Relaxed surfaces of RuRe5N2 (Pmm2)

Miller indices refer to the conventional cell with roughly a = 2.8 Å, b = 7.1 Å, c = 4.8 Å. A slab's termination, or an adsorbate's site, needn't be the most stable one. Unless it was free, the lattice is the bulk crystal's, which may come from another functional.

A (010) slab with N2 beyond the crystal's formula (10 N, 20 Re and 4 Ru atoms), relaxed in r2SCAN:
34
Lattice="4.8495 0 0 0 5.591 0 0 0 28.7727" pbc="T T F"
N 2.388 1.446 7.541
N 2.388 4.145 7.541
N 0.034 0 7.597
Re 3.233 0 8.617
Re 0.796 1.454 8.653
Re 3.264 2.795 8.651
Re 0.796 4.137 8.653
Ru 0.021 0 10.835
Re 2.406 1.41 10.838
Re 2.406 4.181 10.838
Ru 0.015 2.795 10.873
Re 3.236 0 12.948
Re 0.804 1.4 12.976
Re 3.239 2.795 12.966
Re 0.804 4.191 12.976
N 0.002 0 14.386
N 2.425 1.398 14.386
N 0.009 2.795 14.386
N 2.425 4.193 14.386
Re 3.236 0 15.824
Re 0.804 1.4 15.797
Re 3.239 2.795 15.807
Re 0.804 4.191 15.797
Ru 0.021 0 17.938
Re 2.406 1.41 17.935
Ru 0.015 2.795 17.9
Re 2.406 4.181 17.935
Re 0.796 1.454 20.12
Re 3.264 2.795 20.122
Re 0.796 4.137 20.12
Re 3.233 0 20.156
N 0.034 0 21.176
N 2.388 1.446 21.231
N 2.388 4.145 21.231

A (010) slab with N2 beyond the crystal's formula (6 N, 10 Re and 2 Ru atoms), relaxed in r2SCAN:
18
Lattice="2.7955 0 0 0 4.8495 0 0 0 28.7727" pbc="T T F"
N 0 0.008 7.502
N 1.398 2.418 7.467
Re 1.398 0.811 8.604
Re 0 3.224 8.607
Ru 0 0.005 10.84
Re 1.398 2.407 10.848
Re 1.398 0.799 12.969
Re 0 3.236 12.96
N 0 0.002 14.386
N 1.398 2.422 14.386
Re 1.398 0.799 15.803
Re 0 3.236 15.812
Ru 0 0.005 17.932
Re 1.398 2.407 17.925
Re 1.398 0.811 20.168
Re 0 3.224 20.166
N 0 0.008 21.271
N 1.398 2.418 21.306

A (010) slab (8 N, 20 Re and 4 Ru atoms), relaxed in r2SCAN:
32
Lattice="5.591 0 0 2.7955 4.8495 0 0 0 28.7727" pbc="T T F"
N 1.481 2.382 7.589
N 2.889 4.774 7.628
Re 5.571 1.628 8.623
Re 6.953 4.047 8.623
Re 2.824 1.602 8.732
Re 4.245 4.004 8.739
Ru 5.576 0.003 10.821
Re 6.981 2.444 10.812
Ru 2.759 0.012 10.853
Re 4.143 2.468 10.859
Re 5.578 1.622 12.95
Re 2.774 1.628 12.976
Re 4.173 4.058 12.98
Re 6.97 4.058 12.957
N 2.783 0.009 14.386
N 5.575 0.001 14.386
N 4.184 2.432 14.386
N 6.974 2.44 14.386
Re 2.774 1.628 15.796
Re 5.578 1.622 15.823
Re 4.173 4.058 15.792
Re 6.97 4.058 15.815
Ru 2.759 0.012 17.92
Re 4.143 2.468 17.913
Ru 5.576 0.003 17.952
Re 6.981 2.444 17.961
Re 2.824 1.602 20.041
Re 4.245 4.004 20.034
Re 5.571 1.628 20.149
Re 6.953 4.047 20.149
N 2.889 4.774 21.145
N 1.481 2.382 21.184
